Relaxed structures from a DFT study of a free-standing 1.14 nm diameter [2-1-10] nanowire of TaN (P-6m2); 28 atoms per repeat

They can include metastable forms, forms that only their symmetry keeps from distorting, and reference structures, such as a clean host or a free molecule. Many lattices were held, and may come from another functional.

A wire (14 N and 14 Ta atoms), relaxed in PBEsol:
28
Lattice="2.9372 0 0 0 22.4 0 0 -11.2 19.399" pbc="T F F"
N 0 3.802 5.412
N 0 6.704 5.431
Ta 1.469 2.421 5.968
Ta 1.469 5.252 5.979
Ta 1.469 8.061 6.127
N 1.469 1.215 7.445
N 1.469 3.775 7.712
N 1.469 6.579 7.723
N 1.469 9.377 7.811
Ta 0 5.124 8.549
Ta 0 2.156 8.568
Ta 0 7.975 8.581
Ta 0 10.778 8.674
N 0 1.152 10.247
N 0 3.729 10.244
N 0 6.537 10.244
N 0 9.367 10.238
Ta 1.469 5.136 11.091
Ta 1.469 7.95 11.078
Ta 1.469 10.749 11.113
Ta 1.469 2.261 11.17
N 1.469 9.368 12.695
N 1.469 3.846 12.797
N 1.469 6.6 12.768
N 1.469 1.192 13.185
Ta 0 8.119 13.482
Ta 0 2.337 13.64
Ta 0 5.238 13.613

A wire (14 N and 14 Ta atoms), relaxed in r2SCAN:
28
Lattice="2.9372 0 0 0 22.4 0 0 -11.2 19.399" pbc="T F F"
N 0 3.787 5.388
N 0 6.697 5.394
Ta 1.469 2.393 5.929
Ta 1.469 5.247 5.962
Ta 1.469 8.077 6.102
N 1.469 1.204 7.412
N 1.469 3.767 7.706
N 1.469 6.586 7.71
N 1.469 9.398 7.782
Ta 0 5.122 8.549
Ta 0 2.133 8.568
Ta 0 7.99 8.572
Ta 0 10.812 8.675
N 0 1.131 10.246
N 0 9.392 10.233
N 0 3.718 10.253
N 0 6.545 10.25
Ta 1.469 5.134 11.107
Ta 1.469 7.966 11.087
Ta 1.469 10.778 11.129
Ta 1.469 2.237 11.175
N 1.468 9.392 12.72
N 1.469 3.841 12.825
N 1.469 6.611 12.789
N 1.469 1.162 13.22
Ta 0 8.137 13.5
Ta 0 5.241 13.644
Ta 0 2.303 13.656

A wire (14 N and 14 Ta atoms, net moment 0.4 μB), relaxed in r2SCAN:
28
Lattice="2.9372 0 0 0 22.4 0 0 -11.2 19.399" pbc="T F F"
N 0 3.786 5.368
N 0 6.693 5.39
Ta 1.469 2.387 5.925
Ta 1.469 5.227 5.973
Ta 1.469 8.038 6.099
N 1.469 1.204 7.425
N 1.469 3.767 7.706
N 1.469 6.589 7.711
N 1.468 9.411 7.771
Ta 0 2.131 8.563
Ta 0 5.125 8.553
Ta 0 7.998 8.577
Ta 0 10.803 8.672
N 0 1.131 10.253
N 0 3.725 10.257
N 0 6.551 10.252
N 0 9.41 10.253
Ta 1.469 5.139 11.109
Ta 1.469 7.979 11.084
Ta 1.469 10.83 11.147
Ta 1.469 2.236 11.167
N 1.468 9.358 12.712
N 1.469 3.835 12.814
N 1.469 6.613 12.787
N 1.469 1.161 13.213
Ta 0 8.142 13.51
Ta 0 5.229 13.645
Ta 0 2.301 13.651
